Relaxed structures: Fm-3m BaSe(100) on I41/amd Mg2NF(001)

4 cells of BaSe(100) on 5 of Mg2NF(001), with [01-1] along [120]; the film is strained by −0.6% and −0.6% in the plane and +0.4% along its normal. The learned potential PET-MAD placed the film on the substrate, for up to three pairs of terminations. DFT then relaxed up to 6 Å on each side of the interface, with the rest of the substrate held and the rest of the film rigid, and the same atoms of each slab alone.

The interface (24 Ba, 40 F, 80 Mg, 40 N and 24 Se atoms), relaxed in r2SCAN+rVV10:
208
Lattice="4.1561 8.3123 0 -8.3123 4.1561 0 0 0 51.2" pbc="T T F"
Mg -2.082 2.078 6.875
F -0.002 2.078 6.936
Mg -6.238 6.234 6.875
F -4.158 6.234 6.936
Mg -2.082 6.234 6.875
F -0.002 6.234 6.936
Mg 2.074 6.234 6.875
F -4.158 10.39 6.936
Mg -2.082 10.39 6.875
F -0.002 10.39 6.936
N -6.238 4.156 7.205
N -2.082 4.156 7.205
N 2.074 4.156 7.205
N -2.082 8.312 7.205
N 2.074 8.312 7.205
Mg -4.159 4.154 7.463
Mg -0.003 4.154 7.463
Mg -4.159 8.31 7.463
Mg -0.003 8.31 7.463
Mg 4.153 8.31 7.463
Mg -6.236 4.155 9.302
Mg -2.08 4.155 9.302
Mg 2.076 4.155 9.302
Mg -2.08 8.312 9.302
Mg 2.076 8.312 9.302
F -2.08 2.076 9.735
N -4.158 4.156 9.678
N -0.002 4.156 9.678
F -6.236 6.233 9.735
F -2.079 6.233 9.735
F 2.077 6.233 9.735
N -4.158 8.312 9.678
N -0.001 8.312 9.678
N 4.155 8.312 9.678
F -2.08 10.389 9.735
Mg -0.002 2.077 10.067
Mg -4.158 6.234 10.067
Mg -0.002 6.233 10.067
Mg -4.158 10.39 10.067
Mg -0.002 10.39 10.067
Mg 0 0 11.809
Mg -4.156 4.156 11.809
Mg 0 4.156 11.809
Mg -4.156 8.312 11.809
Mg 0 8.312 11.809
N -4.156 2.078 12.178
N 0 2.078 12.178
F -6.234 4.156 12.178
F -2.078 4.156 12.178
F 2.078 4.156 12.178
N -4.156 6.234 12.178
N 0 6.234 12.178
F -2.078 8.312 12.178
F 2.078 8.312 12.178
N -4.156 10.39 12.178
Mg -2.078 2.078 12.547
Mg -6.234 6.234 12.547
Mg -2.078 6.234 12.547
Mg 2.078 6.234 12.547
Mg -2.078 10.39 12.547
Mg -4.156 2.078 14.306
Mg 0 2.078 14.306
Mg -4.156 6.234 14.306
Mg 0 6.234 14.306
Mg -4.156 10.39 14.306
F 0 0 14.675
N -2.078 2.078 14.675
F -4.156 4.156 14.675
F 0 4.156 14.675
N -6.234 6.234 14.675
N -2.078 6.234 14.675
N 2.078 6.234 14.675
F -4.156 8.312 14.675
F 0 8.312 14.675
N -2.078 10.39 14.675
Mg -6.234 4.156 15.043
Mg -2.078 4.156 15.043
Mg 2.078 4.156 15.043
Mg -2.078 8.312 15.043
Mg 2.078 8.312 15.043
Mg -2.078 2.078 16.802
Mg -6.234 6.234 16.802
Mg -2.078 6.234 16.802
Mg 2.078 6.234 16.802
Mg -2.078 10.39 16.802
F -4.156 2.078 17.171
F 0 2.078 17.171
N -6.234 4.156 17.171
N -2.078 4.156 17.171
N 2.078 4.156 17.171
F -4.156 6.234 17.171
F 0 6.234 17.171
N -2.078 8.312 17.171
N 2.078 8.312 17.171
F -4.156 10.39 17.171
Mg 0 0 17.54
Mg -4.156 4.156 17.54
Mg 0 4.156 17.54
Mg -4.156 8.312 17.54
Mg 0 8.312 17.54
Mg -6.234 4.156 19.299
Mg -2.078 4.156 19.299
Mg 2.078 4.156 19.299
Mg -2.078 8.312 19.299
Mg 2.078 8.312 19.299
N 0 0 19.668
F -2.078 2.078 19.668
N -4.156 4.156 19.668
N 0 4.156 19.668
F -6.234 6.234 19.668
F -2.078 6.234 19.668
F 2.078 6.234 19.668
N -4.156 8.312 19.668
N 0 8.312 19.668
F -2.078 10.39 19.668
Mg -4.156 2.078 20.037
Mg 0 2.078 20.037
Mg -4.156 6.234 20.037
Mg 0 6.234 20.037
Mg -4.156 10.39 20.037
Mg -4.135 4.165 21.806
Mg -0.028 4.16 21.752
Mg -4.139 8.311 21.75
Mg 0.027 8.308 21.837
Mg 4.125 8.303 21.865
F 2.073 4.147 21.951
F -2.052 8.309 22.043
F -2.088 4.178 22.138
N 0.012 6.211 22.144
N -4.138 2.092 22.184
N -0.029 2.101 22.174
N -4.15 6.256 22.159
N -4.157 10.355 22.19
F -6.245 4.157 22.341
Mg -6.238 6.335 22.485
Mg -2.079 6.263 22.53
F 2.087 8.302 22.459
Mg -2.082 10.303 22.548
Mg -2.081 2.145 22.596
Mg 2.095 6.119 22.559
Mg -0.016 6.173 24.249
Mg -4.141 6.3 24.34
Mg -4.137 2.103 24.383
Mg 0.003 2.142 24.362
Mg -6.257 4.185 24.447
F 0.06 8.314 24.428
F 4.134 8.3 24.439
Mg -4.166 10.314 24.499
F -4.161 4.187 24.633
N -6.227 6.245 24.55
N -2.056 6.323 24.644
N 2.023 6.116 24.68
Mg 2.087 8.233 24.726
N -2.064 10.42 24.656
N -2.063 2.08 24.823
F -0.074 4.176 24.988
Mg -1.882 8.366 25.147
Mg 2.021 4.049 25.234
Mg -2.154 4.283 25.241
F -4.144 8.305 25.285
Ba -1.701 1.753 27.768
Ba -5.89 3.767 27.754
Ba 0.407 5.961 27.787
Se -0.735 8.947 27.755
Se 1.428 2.931 27.87
Se -2.747 4.774 27.869
Se -4.788 11.142 27.888
Ba -3.813 7.939 28.02
Se -1.715 1.744 31.135
Ba 1.39 2.791 31.133
Se -5.852 3.826 31.07
Ba -2.732 4.838 31.141
Se 0.369 5.919 31.109
Ba -0.657 9.024 31.119
Ba -4.824 11.114 31.131
Se -3.779 7.969 31.195
Ba -1.705 1.748 34.442
Ba -5.861 3.826 34.442
Se -2.744 4.865 34.442
Ba 0.374 5.904 34.442
Se -6.9 6.943 34.442
Ba -3.783 7.982 34.442
Se -0.666 9.021 34.442
Se -4.822 11.099 34.442
Se -1.705 1.748 37.762
Se -5.861 3.826 37.762
Ba -2.744 4.865 37.762
Se 0.374 5.904 37.762
Ba -6.9 6.943 37.762
Se -3.783 7.982 37.762
Ba -0.666 9.021 37.762
Ba -4.822 11.099 37.762
Ba -1.702 1.75 41.086
Ba -5.858 3.829 41.086
Se -2.742 4.868 41.081
Ba 0.376 5.907 41.086
Se -6.898 6.946 41.081
Ba -3.78 7.985 41.086
Se -0.664 9.024 41.081
Se -4.82 11.102 41.081
Se -1.702 1.748 44.345
Se -5.859 3.826 44.345
Ba -2.742 4.865 44.323
Se 0.376 5.904 44.345
Ba -6.898 6.943 44.323
Se -3.78 7.982 44.345
Ba -0.664 9.021 44.323
Ba -4.82 11.099 44.323

The strained slab of Fm-3m BaSe(100) alone (24 Ba and 24 Se atoms), relaxed in r2SCAN+rVV10:
48
Lattice="4.1561 8.3123 0 -8.3123 4.1561 0 0 0 30.24" pbc="T T F"
Ba -1.697 1.747 6.899
Ba -5.857 3.823 6.9
Se -2.737 4.864 6.876
Ba 0.378 5.903 6.899
Se -6.893 6.942 6.875
Ba -3.777 7.979 6.898
Se -0.66 9.021 6.876
Se -4.816 11.098 6.876
Se -1.698 1.749 10.142
Se -5.857 3.828 10.142
Ba -2.738 4.865 10.137
Se 0.377 5.906 10.143
Ba -6.892 6.943 10.137
Se -3.778 7.984 10.143
Ba -0.661 9.024 10.137
Ba -4.82 11.1 10.137
Ba -1.701 1.747 13.462
Ba -5.857 3.825 13.462
Se -2.74 4.864 13.462
Ba 0.377 5.903 13.462
Se -6.896 6.942 13.462
Ba -3.779 7.981 13.462
Se -0.662 9.02 13.462
Se -4.818 11.098 13.462
Se -1.701 1.747 16.782
Se -5.857 3.825 16.782
Ba -2.74 4.864 16.782
Se 0.377 5.903 16.782
Ba -6.896 6.942 16.782
Se -3.779 7.981 16.782
Ba -0.662 9.02 16.782
Ba -4.818 11.098 16.782
Ba -1.698 1.749 20.106
Ba -5.855 3.827 20.106
Se -2.738 4.867 20.101
Ba 0.38 5.905 20.106
Se -6.895 6.945 20.101
Ba -3.776 7.983 20.106
Se -0.66 9.023 20.101
Se -4.817 11.101 20.101
Ba -2.738 4.863 23.343
Ba -6.895 6.941 23.343
Ba -0.66 9.02 23.343
Ba -4.816 11.098 23.343
Se -1.699 1.747 23.365
Se -5.855 3.825 23.365
Se 0.379 5.903 23.365
Se -3.777 7.981 23.365
